Relaxed structures from a DFT study of the intrinsic stacking fault on (111) in a random zinc-blende Ga0.5In0.5Sb alloy

They can include metastable forms and reference structures, such as a clean host or a free molecule. Learned potentials proposed many of the starting structures, and made any amorphous part.

The alloy (36 Ga, 36 In and 72 Sb atoms), relaxed in r2SCAN:
144
Lattice="13.46 -7.7711 0 0 15.5423 0 2.2433 1.2952 22.0131" pbc="T T T"
Ga 4.543 -2.517 0.345
Ga 6.718 1.223 0.398
Ga 2.277 1.269 0.428
In 4.545 5.136 0.398
In 2.252 9.134 0.384
In 13.388 -2.652 0.472
Ga 8.911 -2.602 0.478
In 11.159 1.258 0.493
Ga 8.952 5.179 0.489
In 13.493 5.232 0.496
In 6.768 9.082 0.459
Ga 11.197 9.058 0.508
Sb 4.583 12.998 3.028
Sb 6.756 1.161 3.093
Sb 2.24 1.314 3.076
Sb 8.979 -2.613 3.188
Sb 8.942 5.244 3.178
Sb 4.592 5.281 3.205
Sb 11.122 9.001 3.179
Sb 2.157 9.185 3.199
Sb 13.358 -2.538 3.278
Sb 11.314 1.196 3.297
Sb 13.358 5.105 3.318
Sb 6.789 9.028 3.278
Ga 6.746 -1.354 4.02
Ga 8.969 10.353 4.036
In 13.419 -5.203 4.146
In 4.521 2.602 4.111
In 9 2.56 4.096
Ga 6.765 6.498 4.122
Ga 11.162 6.464 4.067
In 2.271 14.237 4.105
Ga 11.177 -1.32 4.169
Ga 13.435 2.558 4.179
In 2.243 6.543 4.167
In 4.492 10.411 4.153
Sb 6.603 -1.382 6.728
Sb 8.954 10.35 6.708
Sb 6.593 6.412 6.799
Sb 11.239 6.479 6.755
Sb 11.329 -1.282 6.866
Sb 9.088 2.469 6.918
Sb 13.506 2.474 6.868
Sb 2.35 14.358 6.938
Sb 13.594 -5.103 6.977
Sb 4.397 2.692 6.956
Sb 2.275 6.538 7.001
Sb 4.339 10.438 6.983
In 8.961 -2.582 7.743
In 8.946 5.166 7.746
Ga 13.541 -2.536 7.775
In 6.686 1.247 7.761
Ga 2.283 1.336 7.848
Ga 11.314 1.25 7.768
Ga 4.435 5.219 7.836
In 13.523 5.153 7.8
In 6.685 9.064 7.816
In 11.231 9.111 7.789
Ga 4.452 12.971 7.801
Ga 2.228 9.065 7.886
Sb 13.61 -2.513 10.448
Sb 2.234 1.176 10.519
Sb 11.357 1.365 10.46
Sb 4.475 5.307 10.539
Sb 4.41 12.867 10.486
Sb 8.975 -2.712 10.578
Sb 6.716 1.237 10.571
Sb 8.844 5.273 10.557
Sb 2.283 9.08 10.594
Sb 11.085 9.138 10.619
Sb 13.555 5.116 10.651
Sb 6.718 9.067 10.676
In 11.272 -1.293 11.445
In 9 2.608 11.428
Ga 4.498 10.362 11.439
Ga 2.295 14.204 11.429
In 13.455 -5.139 11.471
In 6.685 -1.392 11.535
In 4.461 2.627 11.522
Ga 13.538 2.561 11.463
Ga 2.265 6.536 11.452
Ga 6.675 6.5 11.48
In 11.21 6.466 11.496
Ga 8.905 10.352 11.545
Sb 13.482 2.453 14.139
Sb 6.719 6.322 14.138
Sb 4.624 10.414 14.114
Sb 2.381 14.338 14.101
Sb 8.849 2.596 14.237
Sb 2.155 6.436 14.152
Sb 8.965 10.483 14.221
Sb 13.435 -5.017 14.293
Sb 6.631 -1.347 14.344
Sb 11.271 -1.322 14.269
Sb 11.236 6.466 14.288
Sb 4.454 2.603 14.363
In 4.487 7.757 15.05
Ga 11.178 -3.836 15.137
Ga 13.448 -0.048 15.099
Ga 2.224 3.932 15.114
In 13.536 7.836 15.091
In 2.292 11.683 15.072
Ga 4.502 0.031 15.171
In 8.952 -0.028 15.215
Ga 6.697 3.847 15.166
In 11.206 3.798 15.174
In 8.915 7.787 15.161
Ga 6.745 11.669 15.172
Sb 11.04 -3.836 17.805
Sb 13.339 0.096 17.781
Sb 2.218 3.949 17.767
Sb 4.61 -0.026 17.853
Sb 6.842 3.79 17.856
Sb 4.599 7.831 17.864
Sb 13.47 7.781 17.886
Sb 6.756 11.646 17.874
Sb 2.374 11.786 17.898
Sb 8.953 -0.023 18.03
Sb 11.13 3.78 17.991
Sb 8.85 7.652 17.986
In 2.245 9.103 18.71
Ga 8.916 -2.574 18.809
In 13.36 -2.557 18.776
Ga 11.152 1.249 18.85
In 2.306 1.325 18.82
Ga 6.76 1.28 18.803
Ga 8.969 5.097 18.844
In 4.551 5.165 18.768
Ga 6.748 9.103 18.771
In 11.153 9.063 18.804
Ga 4.599 12.994 18.752
In 13.437 5.155 18.858
Sb 6.754 9.066 21.42
Sb 4.606 13.082 21.428
Sb 8.972 -2.506 21.502
Sb 11.127 1.191 21.534
Sb 6.717 1.326 21.499
Sb 9.098 5.068 21.531
Sb 2.22 9.048 21.501
Sb 13.285 -2.668 21.615
Sb 2.246 1.446 21.645
Sb 4.481 5.062 21.581
Sb 11.321 8.998 21.621
Sb 13.386 5.233 21.662

The alloy (36 Ga, 36 In and 72 Sb atoms), relaxed in r2SCAN:
144
Lattice="13.46 -7.7711 0 0 15.5423 0 -2.2433 1.2952 22.0079" pbc="T T T"
In 13.369 -2.653 0.443
Ga 4.553 -2.494 0.374
Ga 6.731 1.221 0.362
In 4.553 5.146 0.442
In 2.235 9.142 0.409
Ga 8.907 -2.607 0.478
Ga 2.27 1.277 0.464
In 11.149 1.259 0.489
Ga 8.961 5.173 0.489
In 6.79 9.088 0.468
Ga 11.183 9.056 0.505
In 0.018 13.01 0.462
Sb 6.797 1.16 3.042
Sb 4.615 -2.504 3.066
Sb 2.237 1.319 3.12
Sb 8.99 -2.612 3.191
Sb -0.129 5.238 3.24
Sb 8.971 5.244 3.18
Sb 11.111 9.007 3.178
Sb 2.125 9.201 3.226
Sb 11.3 1.204 3.295
Sb 4.614 5.29 3.258
Sb 6.845 9.044 3.287
Sb -0.129 12.886 3.276
Ga 9.008 -5.16 4.122
Ga 6.804 -1.312 4.06
In -0.073 2.589 4.139
In 4.579 2.571 4.074
In 8.995 2.568 4.119
In 2.206 6.532 4.129
Ga 6.822 6.514 4.125
Ga 11.171 6.485 4.094
In 4.513 10.408 4.064
In 2.237 14.209 4.092
Ga 11.168 -1.309 4.165
Ga -0.074 10.368 4.187
Sb 9.105 -5.086 6.827
Sb 6.854 -1.268 6.791
Sb 6.78 6.469 6.797
Sb 11.291 6.572 6.799
Sb 11.229 -1.26 6.869
Sb 4.628 2.446 6.902
Sb 2.093 6.399 6.942
Sb 4.45 10.35 6.866
Sb -0.15 10.405 6.878
Sb 2.139 14.153 6.915
Sb 9.002 2.475 6.953
Sb -0.09 2.675 6.973
Ga 9.05 -2.54 7.706
Ga 11.225 -6.455 7.769
In 4.535 -2.568 7.814
Ga 6.823 1.226 7.798
In 2.215 1.274 7.802
Ga 11.209 1.26 7.828
In 4.481 5.136 7.761
Ga -0.105 5.204 7.84
In 9.059 5.16 7.835
In 6.787 9.115 7.784
Ga -0.085 12.94 7.752
In 2.156 9.066 7.879
Sb 9.122 -2.522 10.395
Sb 6.859 1.348 10.482
Sb -0.045 5.299 10.539
Sb 11.186 8.928 10.459
Sb -0.112 12.847 10.452
Sb 2.227 1.258 10.604
Sb 11.264 1.285 10.555
Sb 4.364 5.266 10.571
Sb 6.618 9.139 10.616
Sb 4.506 12.843 10.633
Sb 9.07 5.114 10.675
Sb 2.216 9.073 10.718
Ga 11.218 -1.242 11.444
Ga 9.062 2.544 11.442
Ga 11.265 6.435 11.428
In 8.981 -5.134 11.462
In 6.813 -1.303 11.471
In -0.063 2.616 11.507
In 4.517 2.61 11.462
Ga 2.174 6.488 11.469
In 6.724 6.471 11.506
Ga 4.43 10.348 11.546
Ga -0.012 10.358 11.451
In 2.168 14.145 11.503
Sb 11.121 -1.335 14.146
Sb 9.002 2.449 14.125
Sb 2.224 6.314 14.131
Sb 11.356 6.573 14.096
Sb 0.125 10.414 14.123
Sb 4.48 10.476 14.223
Sb 8.954 -5.01 14.286
Sb 6.795 -1.325 14.286
Sb 4.362 2.594 14.261
Sb 6.746 6.469 14.297
Sb 2.131 14.187 14.323
Sb -0.044 2.597 14.354
Ga 6.692 -3.842 15.137
Ga 11.2 -3.836 15.117
Ga 8.969 -0.045 15.105
In 11.26 3.919 15.074
In -0.002 7.753 15.05
In 9.051 7.843 15.081
Ga 0.016 0.03 15.174
In 4.455 -0.043 15.204
Ga 2.2 3.844 15.164
In 6.729 3.795 15.169
In 4.418 7.782 15.163
Ga 2.257 11.667 15.169
Sb 11.202 -3.814 17.77
Sb 8.865 0.099 17.78
Sb 6.555 11.703 17.803
Sb 0.128 -0.024 17.856
Sb 2.355 3.792 17.855
Sb 11.358 4.024 17.898
Sb 0.121 7.832 17.87
Sb 8.996 7.786 17.877
Sb 2.273 11.645 17.876
Sb 4.466 -0.026 18.022
Sb 6.646 3.778 17.985
Sb 4.361 7.655 17.988
In 11.226 1.341 18.706
In 11.285 -6.436 18.82
In 8.873 -2.558 18.763
Ga 6.67 1.244 18.83
Ga 2.274 1.283 18.804
Ga 4.484 5.1 18.84
In 0.072 5.169 18.787
In 8.951 5.156 18.838
Ga 2.262 9.107 18.794
In 6.672 9.058 18.79
Ga 0.123 12.999 18.764
Ga 4.43 12.97 18.81
Sb 0.127 13.092 21.445
Sb 4.478 -2.502 21.503
Sb 6.645 1.181 21.51
Sb 2.223 1.338 21.501
Sb 11.187 1.284 21.495
Sb 4.608 5.076 21.528
Sb 2.265 9.077 21.451
Sb 11.215 -6.31 21.645
Sb 8.783 -2.676 21.597
Sb 0 5.07 21.602
Sb 8.893 5.228 21.636
Sb 6.834 8.988 21.605

The alloy (36 Ga, 36 In and 72 Sb atoms), relaxed in r2SCAN:
144
Lattice="13.46 -7.7711 0 0 15.5423 0 0 -2.5904 22.0109" pbc="T T T"
In 13.387 -2.661 0.443
Ga 4.543 -2.511 0.387
Ga 6.725 1.218 0.389
Ga 2.268 1.261 0.41
In 4.547 5.137 0.421
In 2.246 9.127 0.383
Ga 11.192 -6.49 0.511
Ga 8.915 -2.618 0.46
In 11.159 1.248 0.531
Ga 8.971 5.177 0.48
In 6.788 9.087 0.474
In 0.026 13.011 0.477
Sb 4.592 -2.524 3.085
Sb 6.777 1.156 3.077
Sb 2.232 1.311 3.053
Sb 11.13 -6.536 3.189
Sb 8.999 -2.632 3.164
Sb 13.361 -2.543 3.243
Sb 4.597 5.288 3.233
Sb 8.98 5.256 3.165
Sb 2.147 9.182 3.196
Sb 11.318 1.195 3.343
Sb 13.351 5.127 3.295
Sb 6.837 9.05 3.294
Ga 6.806 -1.353 4.024
Ga 9.015 -5.172 4.118
In 13.425 -5.194 4.136
In 2.241 -1.289 4.129
In 4.524 2.578 4.062
In 8.995 2.583 4.096
Ga 6.805 6.505 4.08
Ga 11.181 6.485 4.114
In 4.5 10.39 4.119
Ga 11.18 -1.352 4.152
Ga 13.44 2.599 4.174
In 2.218 6.537 4.171
Sb 6.851 -1.418 6.73
Sb 6.705 6.45 6.739
Sb 9.109 -5.146 6.827
Sb 11.248 -1.423 6.848
Sb 11.321 6.572 6.826
Sb 4.331 2.512 6.889
Sb 8.984 2.593 6.915
Sb 4.359 10.287 6.934
Sb 0.083 10.457 6.856
Sb 2.157 -1.185 6.969
Sb 0.035 2.628 6.975
Sb 2.094 6.534 7.001
Ga 11.298 -6.43 7.738
Ga 9.045 -2.62 7.729
In 4.476 -2.58 7.773
In 6.68 1.223 7.757
In 11.293 1.246 7.815
In 9.005 5.26 7.81
Ga 2.161 9.072 7.823
In 6.766 9.066 7.76
Ga 0.005 12.992 7.762
Ga 13.429 -2.613 7.863
Ga 2.169 1.323 7.878
In 4.437 5.172 7.856
Sb 11.36 -6.413 10.419
Sb 9.092 -2.515 10.431
Sb 13.43 5.055 10.458
Sb 2.137 8.976 10.501
Sb 4.485 -2.617 10.581
Sb 2.212 1.417 10.567
Sb 6.589 1.359 10.568
Sb 0.027 5.181 10.579
Sb 8.849 5.265 10.635
Sb 6.745 8.941 10.592
Sb 11.318 1.219 10.66
Sb 4.473 5.182 10.705
In 9.037 -5.173 11.434
Ga 2.238 6.468 11.446
Ga 0.038 10.331 11.434
In 2.192 -1.274 11.508
In 6.766 -1.283 11.478
Ga 11.283 -1.337 11.451
Ga 0 2.646 11.45
Ga 4.426 2.605 11.487
In 8.961 2.575 11.468
In 11.223 6.518 11.478
In 4.436 10.273 11.497
Ga 6.665 6.468 11.563
Sb 11.232 -1.436 14.132
Sb 4.472 2.433 14.145
Sb 2.372 6.526 14.119
Sb 0.131 10.464 14.102
Sb 13.363 -5.219 14.151
Sb 6.719 6.596 14.233
Sb 9.031 -5.203 14.26
Sb 6.61 -1.295 14.272
Sb 8.985 2.58 14.267
Sb 11.195 6.642 14.297
Sb 4.383 10.309 14.319
Sb 2.203 -1.29 14.354
Ga 13.444 -7.722 15.112
Ga 11.202 -3.931 15.103
In 2.239 3.87 15.055
In 11.28 3.95 15.087
In 0.042 7.803 15.063
Ga 8.934 7.827 15.131
In 6.704 -3.929 15.217
In 8.969 -0.079 15.18
Ga 4.446 -0.042 15.166
In 6.672 3.897 15.165
Ga 4.496 7.789 15.169
Ga 2.261 11.686 15.17
Sb 13.444 -7.699 17.761
Sb 11.099 -3.785 17.781
Sb 8.796 7.831 17.8
Sb 4.601 -0.093 17.857
Sb 11.225 3.895 17.881
Sb 2.359 3.956 17.872
Sb 4.513 7.766 17.875
Sb 0.138 7.912 17.891
Sb 2.372 11.635 17.853
Sb 6.714 -3.908 18.032
Sb 8.891 -0.1 17.996
Sb 6.61 3.771 17.989
In 0 5.23 18.707
In 11.121 -6.443 18.763
Ga 4.52 -2.606 18.805
Ga 8.915 -2.634 18.849
Ga 6.727 1.216 18.85
In 2.315 1.286 18.768
Ga 4.51 5.224 18.783
In 8.912 5.186 18.795
Ga 2.361 9.115 18.762
Ga 6.669 9.086 18.814
In 0.06 12.987 18.801
In 11.199 1.269 18.857
Sb 4.52 5.183 21.438
Sb 2.367 9.197 21.443
Sb 6.719 -6.393 21.508
Sb 8.891 -2.702 21.534
Sb 4.474 -2.565 21.502
Sb 13.428 -2.609 21.498
Sb 6.857 1.184 21.539
Sb 13.452 -10.209 21.625
Sb 11.042 -6.567 21.597
Sb 2.246 1.173 21.577
Sb 9.081 5.108 21.609
Sb 11.149 1.329 21.658

The alloy (36 Ga, 36 In and 72 Sb atoms), relaxed in r2SCAN:
144
Lattice="13.46 -7.7711 0 0 15.5423 0 -2.2433 1.2952 22.0096" pbc="T T T"
Ga 4.555 -2.494 0.376
Ga 6.721 1.234 0.368
In 4.555 5.152 0.425
In 2.253 9.131 0.385
In 13.374 -2.663 0.474
Ga 8.918 -2.602 0.465
Ga 2.271 1.26 0.459
In 11.163 1.252 0.513
Ga 8.96 5.176 0.49
In 6.79 9.094 0.492
Ga 11.193 9.052 0.504
In 0.03 12.992 0.467
Sb 4.607 -2.497 3.068
Sb 6.764 1.188 3.051
Sb 2.232 1.298 3.11
Sb 8.994 -2.602 3.173
Sb 4.607 5.311 3.237
Sb 8.959 5.255 3.18
Sb 11.121 9.002 3.174
Sb 2.151 9.178 3.198
Sb 11.313 1.2 3.322
Sb -0.126 5.221 3.276
Sb 6.834 9.062 3.316
Sb -0.111 12.861 3.283
Ga 6.807 -1.298 4.026
Ga 9.019 -5.15 4.096
In 4.53 2.609 4.071
In 8.992 2.574 4.083
Ga 6.803 6.526 4.135
Ga 11.185 6.467 4.063
In 4.497 10.426 4.085
In 2.235 14.204 4.122
Ga 11.165 -1.319 4.177
In -0.057 2.561 4.155
In 2.21 6.528 4.151
Ga -0.024 10.335 4.189
Sb 6.834 -1.184 6.722
Sb 11.319 6.493 6.74
Sb 9.11 -5.071 6.774
Sb 6.74 6.511 6.795
Sb 11.232 -1.3 6.868
Sb 8.989 2.48 6.891
Sb 4.33 2.658 6.887
Sb 0.09 10.244 6.867
Sb 4.382 10.464 6.883
Sb 2.138 14.164 6.947
Sb -0.022 2.566 6.985
Sb 2.099 6.42 6.964
In 6.754 -3.822 7.725
Ga 9.036 -0.034 7.748
In 9.054 7.819 7.746
Ga 11.258 -3.827 7.771
In 4.469 -0.014 7.761
Ga 2.148 3.894 7.787
In 6.711 3.864 7.799
In 11.275 3.863 7.811
Ga -0.049 7.739 7.831
In 4.417 7.797 7.817
Ga 2.182 11.62 7.802
Ga -0.022 15.532 7.756
Sb -0.103 15.5 10.441
Sb 11.188 -3.723 10.461
Sb 9.081 0.04 10.458
Sb 2.234 4.006 10.452
Sb 2.204 11.508 10.486
Sb 6.594 11.567 10.55
Sb 4.475 -0.037 10.572
Sb 6.886 3.808 10.611
Sb 9.103 7.724 10.579
Sb -0.031 7.783 10.556
Sb 11.272 3.873 10.666
Sb 4.389 7.806 10.655
Ga 11.218 -1.236 11.433
Ga 2.181 6.492 11.42
Ga 0.023 10.324 11.447
In 8.974 -5.146 11.492
In 6.8 -1.319 11.483
Ga 9.077 2.537 11.455
In -0.03 2.623 11.465
In 4.48 2.621 11.457
Ga 11.268 6.446 11.458
In 6.748 6.473 11.495
Ga 4.4 10.349 11.484
In 2.168 14.16 11.461
Sb 9.009 2.441 14.148
Sb 2.225 6.312 14.107
Sb 11.352 6.564 14.134
Sb 0.164 10.381 14.131
Sb 11.124 -1.336 14.152
Sb 4.473 10.493 14.187
Sb 8.946 -5.021 14.319
Sb 6.789 -1.321 14.306
Sb -0.035 2.591 14.332
Sb 4.331 2.605 14.265
Sb 6.755 6.473 14.297
Sb 2.135 14.194 14.3
Ga 6.682 -3.841 15.142
Ga 11.205 -3.843 15.107
Ga 8.97 -0.051 15.123
In 11.288 3.895 15.079
In 0.005 7.732 15.075
In 4.416 7.792 15.136
In 9.05 7.835 15.125
Ga 0.022 0.029 15.17
In 4.448 -0.033 15.21
In 6.718 3.794 15.159
Ga 2.185 3.856 15.175
Ga 2.266 11.676 15.166
Sb 11.207 -3.82 17.763
Sb 8.862 0.096 17.795
Sb 6.547 11.702 17.809
Sb 0.133 -0.023 17.851
Sb 2.346 3.799 17.863
Sb 11.363 4.014 17.905
Sb 0.122 7.826 17.889
Sb 8.988 7.78 17.912
Sb 2.278 11.653 17.87
Sb 4.464 -0.021 18.029
Sb 6.642 3.779 17.978
Sb 4.362 7.659 17.965
In 11.226 1.332 18.721
In 11.289 -6.442 18.821
In 8.878 -2.567 18.761
Ga 2.274 1.285 18.804
Ga 6.668 1.25 18.841
Ga 4.482 5.107 18.83
In 8.952 5.142 18.848
In 0.065 5.164 18.807
Ga 2.272 9.111 18.779
In 6.661 9.061 18.804
Ga 0.127 12.999 18.76
Ga 4.429 12.973 18.818
Sb 2.286 9.079 21.433
Sb 0.139 13.085 21.439
Sb 4.483 -2.501 21.512
Sb 6.647 1.192 21.524
Sb 2.227 1.335 21.498
Sb 11.194 1.27 21.51
Sb 4.611 5.081 21.519
Sb 11.22 -6.327 21.645
Sb 8.796 -2.68 21.597
Sb 0.001 5.06 21.62
Sb 6.832 8.993 21.618
Sb 8.896 5.218 21.651

The alloy (36 Ga, 36 In and 72 Sb atoms), relaxed in r2SCAN:
144
Lattice="13.46 -7.7711 0 0 15.5423 0 0 -2.5904 22.012" pbc="T T T"
Ga 4.55 -2.496 0.379
Ga 6.721 1.237 0.369
Ga 2.269 1.261 0.441
In 4.548 5.153 0.401
In 2.258 9.125 0.391
Ga 11.197 -6.484 0.501
In 13.377 -2.656 0.463
Ga 8.916 -2.599 0.468
In 11.151 1.257 0.534
Ga 8.97 5.175 0.491
In 6.789 9.1 0.489
In 0.029 12.999 0.477
Sb 4.606 -2.511 3.071
Sb 6.765 1.186 3.053
Sb 2.237 1.293 3.09
Sb 11.134 -6.541 3.173
Sb 8.996 -2.606 3.176
Sb 8.979 5.244 3.18
Sb 4.603 5.305 3.209
Sb 2.164 9.154 3.207
Sb 13.339 -2.551 3.264
Sb 11.299 1.2 3.346
Sb 13.353 5.087 3.294
Sb 6.838 9.061 3.313
Ga 6.802 -1.302 4.017
Ga 9.03 -5.156 4.094
In 13.42 -5.206 4.142
In 2.24 -1.335 4.12
In 4.524 2.614 4.058
In 8.974 2.574 4.129
Ga 6.81 6.512 4.078
Ga 11.193 6.476 4.085
In 4.5 10.416 4.111
Ga 11.173 -1.329 4.18
Ga 13.446 2.55 4.173
In 2.215 6.502 4.171
Sb 6.826 -1.181 6.706
Sb 6.738 6.486 6.722
Sb 9.128 -5.079 6.771
Sb 11.324 6.519 6.769
Sb 0.105 10.233 6.842
Sb 2.139 -1.355 6.945
Sb 11.249 -1.316 6.871
Sb 8.956 2.485 6.947
Sb 4.316 2.672 6.877
Sb 4.384 10.462 6.916
Sb 0.007 2.578 6.971
Sb 2.106 6.386 6.99
In 6.776 -3.816 7.707
Ga 9.04 -0.064 7.73
In 9.005 7.805 7.723
Ga 13.454 -7.744 7.78
Ga 11.289 -3.852 7.775
In 4.472 0.011 7.752
Ga 13.431 -0.037 7.828
In 6.662 3.893 7.842
In 11.291 3.86 7.759
In 4.445 7.762 7.772
Ga 2.169 11.646 7.785
Ga 2.159 3.87 7.885
Sb 9.116 -0.101 10.425
Sb 13.423 -7.624 10.471
Sb 6.708 -3.898 10.528
Sb 11.322 -3.834 10.473
Sb 8.818 7.68 10.549
Sb 2.14 11.625 10.461
Sb 4.493 0.127 10.565
Sb 11.341 3.846 10.59
Sb 2.226 3.888 10.594
Sb 4.471 7.624 10.598
Sb 0.035 7.757 10.551
Sb 6.618 3.935 10.675
Ga 11.299 -1.321 11.402
In 8.981 2.546 11.419
Ga -0.001 2.645 11.434
Ga 2.24 6.445 11.435
Ga 0.044 10.317 11.43
In 9.022 -5.194 11.459
In 2.205 -1.261 11.496
In 6.763 -1.262 11.465
Ga 4.433 2.618 11.481
Ga 6.661 6.458 11.548
In 11.2 6.518 11.502
In 4.42 10.299 11.475
Sb 11.243 -1.428 14.107
Sb 2.382 6.504 14.124
Sb 0.136 10.438 14.113
Sb 13.362 -5.225 14.152
Sb 4.465 2.44 14.154
Sb 8.994 2.562 14.237
Sb 6.725 6.599 14.232
Sb 9.027 -5.21 14.289
Sb 6.599 -1.28 14.27
Sb 11.183 6.63 14.327
Sb 4.385 10.323 14.31
Sb 2.204 -1.296 14.355
Ga 13.44 -7.731 15.117
Ga 11.205 -3.925 15.095
In 2.232 3.858 15.085
In 11.281 3.929 15.092
In 0.053 7.782 15.08
In 6.702 -3.916 15.219
In 8.974 -0.087 15.172
Ga 4.439 -0.034 15.176
In 6.684 3.891 15.15
Ga 4.498 7.795 15.157
Ga 8.931 7.822 15.16
Ga 2.259 11.679 15.174
Sb 13.444 -7.704 17.768
Sb 11.103 -3.78 17.776
Sb 8.794 7.823 17.823
Sb 4.597 -0.091 17.864
Sb 2.358 3.947 17.898
Sb 11.224 3.888 17.888
Sb 4.516 7.77 17.866
Sb 0.142 7.9 17.906
Sb 2.37 11.63 17.856
Sb 6.71 -3.905 18.035
Sb 8.892 -0.103 17.988
Sb 6.617 3.771 17.976
In -0.001 5.223 18.73
In 11.121 -6.436 18.763
Ga 4.516 -2.603 18.806
Ga 8.914 -2.633 18.845
Ga 6.73 1.219 18.838
In 2.31 1.278 18.792
Ga 4.518 5.228 18.77
In 8.913 5.178 18.811
Ga 2.366 9.111 18.767
Ga 6.669 9.09 18.819
In 0.06 12.981 18.81
In 11.199 1.262 18.855
Sb 4.532 5.198 21.425
Sb 2.376 9.198 21.448
Sb 6.723 -6.381 21.513
Sb 8.889 -2.689 21.529
Sb 4.47 -2.551 21.5
Sb 13.428 -2.602 21.521
Sb 6.858 1.199 21.525
Sb 11.038 -6.556 21.599
Sb -0.001 -2.44 21.636
Sb 2.239 1.176 21.604
Sb 9.078 5.111 21.625
Sb 11.145 1.334 21.655

The alloy (36 Ga, 36 In and 72 Sb atoms), relaxed in r2SCAN:
144
Lattice="13.46 -7.7711 0 0 15.5423 0 2.2433 1.2952 22.0125" pbc="T T T"
Ga 4.55 -2.504 0.369
Ga 6.717 1.232 0.367
Ga 2.265 1.257 0.45
In 4.549 5.144 0.405
In 2.253 9.126 0.379
In 13.375 -2.665 0.476
Ga 8.916 -2.598 0.464
In 11.16 1.253 0.539
Ga 8.966 5.18 0.495
In 13.48 5.223 0.474
In 6.779 9.097 0.476
Ga 11.197 9.052 0.505
Sb 6.768 1.183 3.049
Sb 2.233 1.294 3.101
Sb 4.609 13.029 3.059
Sb 9 -2.599 3.17
Sb 4.617 5.302 3.215
Sb 8.975 5.26 3.187
Sb 11.135 9.006 3.175
Sb 2.17 9.174 3.193
Sb 13.345 -2.552 3.281
Sb 13.345 5.099 3.294
Sb 6.825 9.069 3.296
Sb 11.321 1.202 3.351
Ga 6.799 -1.309 4.011
In 4.527 2.604 4.062
In 8.986 2.577 4.094
In 2.231 6.521 4.141
Ga 6.808 6.534 4.096
Ga 11.186 6.486 4.105
In 4.499 10.424 4.125
Ga 9.017 10.387 4.059
In 2.245 14.198 4.11
In 13.415 -5.209 4.171
Ga 11.175 -1.327 4.194
Ga 13.463 2.57 4.179
Sb 6.811 -1.205 6.699
Sb 6.734 6.522 6.748
Sb 9.101 10.45 6.726
Sb 13.592 2.482 6.849
Sb 11.316 6.52 6.795
Sb 11.236 -1.321 6.89
Sb 8.962 2.48 6.902
Sb 4.312 2.654 6.878
Sb 4.388 10.458 6.935
Sb 2.154 14.157 6.934
Sb 13.45 -5.208 7.005
Sb 2.127 6.413 6.953
Ga 9.004 -0.058 7.702
In 11.292 3.843 7.742
In 6.783 11.708 7.734
Ga 11.23 -3.88 7.758
In 4.469 -0.009 7.766
Ga 13.445 -0.027 7.78
Ga 2.155 3.904 7.823
In 6.674 3.897 7.763
In 9.008 7.83 7.775
Ga 13.484 7.758 7.787
In 4.439 7.778 7.852
Ga 2.199 11.642 7.866
Sb 11.058 -3.974 10.441
Sb 8.924 -0.038 10.386
Sb 13.557 0.055 10.479
Sb 2.222 4.042 10.501
Sb 13.568 7.711 10.476
Sb 4.415 -0.032 10.582
Sb 11.375 3.802 10.57
Sb 6.715 4.04 10.571
Sb 8.868 7.818 10.624
Sb 6.717 11.52 10.566
Sb 2.284 11.634 10.578
Sb 4.478 7.783 10.702
In 13.429 -5.157 11.432
In 11.234 -1.309 11.402
In 8.977 2.587 11.413
Ga 2.267 14.205 11.42
In 6.705 -1.373 11.51
In 4.457 2.641 11.541
Ga 13.561 2.554 11.452
Ga 2.23 6.535 11.466
Ga 6.699 6.516 11.513
In 11.226 6.471 11.451
Ga 8.916 10.346 11.492
Ga 4.499 10.351 11.461
Sb 13.5 2.449 14.143
Sb 4.636 10.408 14.144
Sb 2.358 14.329 14.108
Sb 11.259 -1.326 14.247
Sb 8.829 2.583 14.233
Sb 6.73 6.328 14.178
Sb 2.14 6.433 14.175
Sb 8.975 10.489 14.192
Sb 13.419 -5.032 14.275
Sb 6.646 -1.335 14.334
Sb 11.242 6.468 14.261
Sb 4.448 2.602 14.386
Ga 11.177 -3.835 15.129
Ga 13.433 -0.052 15.101
In 11.201 3.794 15.141
Ga 2.206 3.922 15.113
In 4.482 7.749 15.08
In 13.526 7.832 15.112
In 2.302 11.679 15.098
Ga 4.497 0.02 15.161
In 8.959 -0.029 15.235
Ga 6.696 3.847 15.185
In 8.935 7.799 15.163
Ga 6.762 11.679 15.165
Sb 11.04 -3.832 17.799
Sb 4.614 -0.032 17.846
Sb 13.335 0.096 17.78
Sb 2.217 3.946 17.767
Sb 6.845 3.793 17.871
Sb 4.6 7.829 17.894
Sb 13.469 7.78 17.902
Sb 6.766 11.651 17.87
Sb 2.384 11.786 17.92
Sb 8.959 -0.018 18.046
Sb 11.127 3.782 17.966
Sb 8.861 7.662 17.985
In 2.237 9.1 18.725
Ga 8.919 -2.571 18.813
In 13.359 -2.559 18.769
In 2.312 1.322 18.816
Ga 6.756 1.278 18.805
Ga 11.159 1.26 18.85
Ga 8.976 5.106 18.839
In 4.548 5.158 18.788
Ga 6.757 9.109 18.774
In 11.155 9.073 18.812
Ga 4.611 12.996 18.765
In 13.43 5.145 18.851
Sb 6.766 9.074 21.425
Sb 4.614 13.082 21.444
Sb 8.969 -2.499 21.505
Sb 11.134 1.199 21.532
Sb 6.708 1.328 21.5
Sb 9.102 5.08 21.526
Sb 2.209 9.041 21.518
Sb 13.279 -2.678 21.604
Sb 2.242 1.441 21.64
Sb 4.479 5.054 21.604
Sb 11.317 8.998 21.626
Sb 13.378 5.214 21.655
